Relaxed structures: Fm-3m NaF(100) on I4/mmm Ca4P2O(001)

10 cells of NaF(100) on 5 of Ca4P2O(001), with [021] along [2-10]; the film is strained by −1.4% and −1.4% in the plane and +0.7% along its normal. The learned potential PET-MAD placed the film on the substrate, for up to three pairs of terminations. DFT then relaxed up to 6 Å on each side of the interface, with the rest of the substrate held and the rest of the film rigid, and the same atoms of each slab alone.

The interface (60 Ca, 80 F, 80 Na, 15 O and 30 P atoms), relaxed in r2SCAN+rVV10:
265
Lattice="4.4829 8.9659 0 -8.9659 4.4829 0 0 0 53.76" pbc="T T F"
Ca 0.003 0.005 7.417
Ca -4.48 4.488 7.417
Ca 0.002 4.488 7.417
Ca -4.48 8.971 7.417
Ca 0.003 8.971 7.417
P -2.247 2.239 7.866
P -6.73 6.722 7.866
P -2.247 6.722 7.866
P 2.236 6.722 7.866
P -2.247 11.205 7.866
Ca -0.003 2.241 9.93
Ca -6.727 4.482 9.927
O -4.484 4.481 9.886
Ca -2.244 4.482 9.927
O -0.001 4.481 9.886
Ca 2.239 4.482 9.927
Ca -4.486 6.724 9.93
Ca -0.003 6.724 9.93
O -4.484 8.964 9.886
Ca -2.244 8.965 9.927
O -0.001 8.964 9.886
Ca 2.239 8.965 9.927
O 4.482 8.964 9.886
Ca -4.486 11.207 9.93
Ca -0.003 11.207 9.93
P -2.241 2.241 11.987
P -6.724 6.724 11.987
P -2.241 6.724 11.987
P 2.241 6.724 11.987
P -2.241 11.207 11.987
Ca 0 0 12.546
Ca -4.483 4.483 12.546
Ca 0 4.483 12.546
Ca -4.483 8.966 12.546
Ca 0 8.966 12.546
Ca -2.241 2.241 14.85
Ca -6.724 6.724 14.85
Ca -2.241 6.724 14.85
Ca 2.241 6.724 14.85
Ca -2.241 11.207 14.85
P 0 0 15.409
P -4.483 4.483 15.409
P 0 4.483 15.409
P -4.483 8.966 15.409
P 0 8.966 15.409
Ca -4.483 2.241 17.45
O -2.241 2.241 17.45
Ca 0 2.241 17.45
Ca -6.724 4.483 17.45
Ca -2.241 4.483 17.45
Ca 2.241 4.483 17.45
O -6.724 6.724 17.45
Ca -4.483 6.724 17.45
O -2.241 6.724 17.45
Ca 0 6.724 17.45
O 2.241 6.724 17.45
Ca -2.242 8.966 17.45
Ca 2.241 8.966 17.45
Ca -4.483 11.207 17.45
O -2.241 11.207 17.45
P 0 0 19.491
P -4.483 4.483 19.491
P 0 4.483 19.491
P -4.483 8.966 19.491
P 0 8.966 19.491
Ca -2.241 2.241 20.05
Ca -6.724 6.724 20.05
Ca -2.241 6.724 20.05
Ca 2.241 6.724 20.05
Ca -2.241 11.207 20.05
Ca 0 0 22.354
Ca -4.483 4.483 22.354
Ca 0 4.483 22.354
Ca -4.483 8.966 22.354
Ca 0 8.966 22.354
P -2.241 2.241 22.913
P -6.724 6.724 22.913
P -2.241 6.724 22.913
P 2.241 6.724 22.913
P -2.241 11.207 22.913
Ca -2.238 4.45 24.907
Ca -4.487 6.733 24.938
Ca -0.005 6.725 24.858
Ca -6.724 8.957 24.925
O -4.49 8.966 24.923
Ca 2.235 8.998 24.909
Ca -4.477 11.2 24.926
O -0.003 4.476 24.951
Ca -2.253 8.974 24.961
O -0.002 8.973 24.963
Ca 0.03 2.227 25.057
Ca -6.725 4.483 25.142
O -4.473 4.495 25.081
O 4.472 8.953 25.071
Ca -0.037 11.22 25.064
P -2.18 6.735 26.925
P 2.184 6.707 26.911
P -2.241 2.239 27.07
P -6.654 6.808 27.08
P -2.334 11.125 27.095
Ca -0.014 4.622 27.423
Ca 0.02 8.819 27.432
Ca -4.562 8.987 27.536
Ca -4.212 4.7 27.561
Ca 4.235 8.743 27.555
F -0.116 5.008 29.703
F 0.179 8.419 29.705
F -3.521 5.325 29.806
Na 1.739 6.55 29.756
Na -1.675 6.885 29.774
F 3.588 8.098 29.8
F -5.815 9.187 29.931
Na 1.354 3.2 29.969
Na -2.011 3.621 30.009
Na 2.069 9.801 30.013
Na -1.284 10.221 30.011
F -3.022 8.72 30.08
Na -4.676 7.246 30.201
Na -4.18 10.666 30.194
F -0.526 2.019 30.334
F -3.892 2.438 30.349
Na -5.235 4.139 30.491
Na -8.136 4.809 30.475
F -6.362 5.985 30.547
F -2.52 11.938 30.562
F 1.615 6.515 32.187
F -1.542 6.9 32.224
Na -0.168 5.132 32.286
Na 0.232 8.288 32.291
F -1.984 3.823 32.433
Na -2.885 8.732 32.409
Na -6.009 9.174 32.398
F 2.048 9.6 32.432
Na -0.636 2.04 32.531
Na -3.782 2.419 32.542
F 1.18 3.39 32.489
Na -3.324 5.57 32.495
F -4.636 7.377 32.512
Na 3.39 7.856 32.483
F -1.108 10.038 32.509
F -4.27 10.533 32.508
F -5.102 4.242 32.682
F -8.282 4.704 32.673
Na -6.464 6.06 32.683
Na -2.438 11.848 32.691
F -0.195 5.163 34.739
F 0.261 8.258 34.74
F -0.654 2.017 34.824
F -3.766 2.441 34.829
Na 1.14 3.371 34.804
Na -1.982 3.812 34.787
F -3.313 5.607 34.81
Na 1.592 6.481 34.759
Na -1.53 6.941 34.755
Na -4.668 7.399 34.815
F 3.374 7.816 34.805
F -2.873 8.722 34.783
F -6.032 9.185 34.779
Na 2.044 9.612 34.786
Na -1.077 10.051 34.809
Na -4.237 10.507 34.814
Na -5.11 4.246 34.884
Na -8.279 4.695 34.879
F -6.471 6.055 34.888
F -2.436 11.853 34.892
Na -0.642 2.005 37.118
Na -3.78 2.454 37.118
F 1.151 3.35 37.118
F -1.987 3.799 37.118
F -5.125 4.247 37.118
F -8.263 4.695 37.118
Na -0.194 5.144 37.118
Na -3.332 5.592 37.118
Na -6.47 6.04 37.118
F 1.599 6.488 37.118
F -1.539 6.937 37.118
F -4.677 7.385 37.118
Na 3.392 7.833 37.118
Na 0.254 8.281 37.118
Na -2.884 8.73 37.118
Na -6.022 9.178 37.118
F 2.047 9.626 37.118
F -1.091 10.075 37.118
F -4.229 10.523 37.118
Na -2.436 11.868 37.118
F -0.642 2.005 39.408
F -3.78 2.454 39.408
Na 1.151 3.35 39.408
Na -1.987 3.799 39.408
Na -5.125 4.247 39.408
Na -8.263 4.695 39.408
F -0.194 5.144 39.408
F -3.332 5.592 39.408
F -6.47 6.04 39.408
Na 1.599 6.488 39.408
Na -1.539 6.937 39.408
Na -4.677 7.385 39.408
F 3.392 7.833 39.408
F 0.254 8.281 39.408
F -2.884 8.73 39.408
F -6.022 9.178 39.408
Na 2.047 9.626 39.408
Na -1.091 10.075 39.408
Na -4.229 10.523 39.408
F -2.436 11.868 39.408
Na -0.642 2.005 41.697
Na -3.78 2.454 41.697
F 1.151 3.35 41.697
F -1.987 3.799 41.697
F -5.125 4.247 41.697
F -8.263 4.695 41.697
Na -0.194 5.144 41.697
Na -3.332 5.592 41.697
Na -6.47 6.04 41.697
F 1.599 6.488 41.697
F -1.539 6.937 41.697
F -4.677 7.385 41.697
Na 3.392 7.833 41.697
Na 0.254 8.281 41.697
Na -2.884 8.73 41.697
Na -6.022 9.178 41.697
F 2.047 9.626 41.697
F -1.091 10.075 41.697
F -4.229 10.523 41.697
Na -2.436 11.868 41.697
F -0.635 2.009 43.995
F -3.773 2.457 43.995
Na 1.156 3.353 44.002
Na -1.982 3.802 44.002
Na -5.12 4.25 44.002
Na -8.258 4.698 44.002
F -0.187 5.147 43.995
F -3.325 5.595 43.995
F -6.463 6.043 43.995
Na 1.605 6.491 44.002
Na -1.533 6.94 44.002
Na -4.671 7.388 44.002
F 3.399 7.837 43.995
F 0.261 8.285 43.995
F -2.877 8.733 43.995
F -6.015 9.182 43.995
Na 2.053 9.629 44.002
Na -1.085 10.078 44.002
Na -4.223 10.526 44.002
F -2.429 11.871 43.995
Na -0.642 2.003 46.286
Na -3.78 2.451 46.286
F 1.152 3.348 46.324
F -1.986 3.796 46.324
F -5.124 4.245 46.324
F -8.262 4.693 46.324
Na -0.194 5.141 46.286
Na -3.332 5.589 46.286
Na -6.47 6.037 46.286
F 1.6 6.486 46.324
F -1.538 6.934 46.324
F -4.676 7.383 46.324
Na 3.393 7.83 46.286
Na 0.254 8.279 46.286
Na -2.884 8.727 46.286
Na -6.022 9.175 46.286
F 2.049 9.624 46.324
F -1.089 10.073 46.324
F -4.227 10.521 46.324
Na -2.435 11.865 46.286

The strained slab of Fm-3m NaF(100) alone (80 F and 80 Na atoms), relaxed in r2SCAN+rVV10:
160
Lattice="4.4829 8.9659 0 -8.9659 4.4829 0 0 0 30.24" pbc="T T F"
F -0.649 1.994 7.069
F -3.787 2.443 7.069
Na 1.144 3.339 7.084
Na -1.995 3.787 7.086
Na -5.133 4.238 7.084
Na -8.271 4.684 7.086
F -0.201 5.132 7.068
F -3.339 5.581 7.069
F -6.477 6.029 7.069
Na 1.592 6.477 7.084
Na -1.546 6.925 7.085
Na -4.684 7.373 7.084
F 3.385 7.822 7.068
F 0.247 8.271 7.069
F -2.891 8.719 7.068
F -6.029 9.167 7.068
Na 2.04 9.616 7.085
Na -1.098 10.065 7.085
Na -4.235 10.512 7.084
F -2.442 11.857 7.069
Na -0.649 1.996 9.378
Na -3.787 2.444 9.377
F 1.144 3.34 9.381
F -1.994 3.789 9.382
F -5.132 4.237 9.381
F -8.271 4.685 9.382
Na -0.202 5.133 9.376
Na -3.339 5.583 9.379
Na -6.478 6.029 9.377
F 1.592 6.478 9.381
F -1.546 6.928 9.382
F -4.684 7.375 9.381
Na 3.384 7.822 9.376
Na 0.248 8.272 9.377
Na -2.891 8.72 9.376
Na -6.029 9.167 9.378
F 2.041 9.617 9.381
F -1.097 10.065 9.381
F -4.236 10.513 9.381
Na -2.443 11.857 9.378
F -0.649 1.997 11.683
F -3.787 2.446 11.682
Na 1.144 3.342 11.683
Na -1.994 3.791 11.685
Na -5.132 4.239 11.682
Na -8.271 4.687 11.683
F -0.201 5.135 11.683
F -3.338 5.584 11.683
F -6.477 6.032 11.682
Na 1.592 6.479 11.682
Na -1.545 6.929 11.684
Na -4.683 7.377 11.683
F 3.386 7.825 11.682
F 0.248 8.274 11.683
F -2.89 8.722 11.682
F -6.028 9.17 11.683
Na 2.04 9.618 11.683
Na -1.097 10.067 11.682
Na -4.236 10.515 11.683
F -2.442 11.86 11.683
Na -0.648 2 13.983
Na -3.786 2.448 13.983
F 1.145 3.345 13.983
F -1.993 3.793 13.983
F -5.131 4.242 13.983
F -8.269 4.69 13.983
Na -0.2 5.138 13.983
Na -3.338 5.587 13.983
Na -6.476 6.035 13.983
F 1.593 6.483 13.983
F -1.545 6.931 13.983
F -4.683 7.38 13.983
Na 3.386 7.828 13.983
Na 0.248 8.276 13.983
Na -2.89 8.725 13.983
Na -6.028 9.173 13.983
F 2.041 9.621 13.983
F -1.097 10.069 13.983
F -4.235 10.518 13.983
Na -2.441 11.863 13.983
F -0.648 2 16.273
F -3.786 2.448 16.273
Na 1.145 3.345 16.273
Na -1.993 3.793 16.273
Na -5.131 4.242 16.273
Na -8.269 4.69 16.273
F -0.2 5.138 16.273
F -3.338 5.587 16.273
F -6.476 6.035 16.273
Na 1.593 6.483 16.273
Na -1.545 6.931 16.273
Na -4.683 7.38 16.273
F 3.386 7.828 16.273
F 0.248 8.276 16.273
F -2.89 8.725 16.273
F -6.028 9.173 16.273
Na 2.041 9.621 16.273
Na -1.097 10.069 16.273
Na -4.235 10.518 16.273
F -2.441 11.863 16.273
Na -0.648 2 18.562
Na -3.786 2.448 18.562
F 1.145 3.345 18.562
F -1.993 3.793 18.562
F -5.131 4.242 18.562
F -8.269 4.69 18.562
Na -0.2 5.138 18.562
Na -3.338 5.587 18.562
Na -6.476 6.035 18.562
F 1.593 6.483 18.562
F -1.545 6.931 18.562
F -4.683 7.38 18.562
Na 3.386 7.828 18.562
Na 0.248 8.276 18.562
Na -2.89 8.725 18.562
Na -6.028 9.173 18.562
F 2.041 9.621 18.562
F -1.097 10.069 18.562
F -4.235 10.518 18.562
Na -2.441 11.863 18.562
F -0.641 2.004 20.86
F -3.779 2.452 20.86
Na 1.151 3.348 20.867
Na -1.987 3.796 20.867
Na -5.125 4.245 20.867
Na -8.264 4.693 20.867
F -0.193 5.142 20.86
F -3.331 5.59 20.86
F -6.469 6.038 20.86
Na 1.599 6.486 20.867
Na -1.539 6.934 20.867
Na -4.677 7.383 20.867
F 3.393 7.831 20.86
F 0.255 8.28 20.86
F -2.883 8.728 20.86
F -6.021 9.176 20.86
Na 2.047 9.624 20.867
Na -1.091 10.072 20.867
Na -4.229 10.521 20.867
F -2.434 11.866 20.86
Na -0.648 1.997 23.151
Na -3.786 2.446 23.151
F 1.146 3.343 23.189
F -1.992 3.791 23.189
F -5.13 4.239 23.189
F -8.268 4.688 23.189
Na -0.2 5.136 23.151
Na -3.338 5.584 23.151
Na -6.476 6.032 23.151
F 1.595 6.481 23.189
F -1.543 6.929 23.189
F -4.681 7.378 23.189
Na 3.387 7.825 23.151
Na 0.249 8.274 23.151
Na -2.889 8.722 23.151
Na -6.027 9.17 23.151
F 2.043 9.619 23.189
F -1.095 10.067 23.189
F -4.233 10.516 23.189
Na -2.441 11.86 23.151
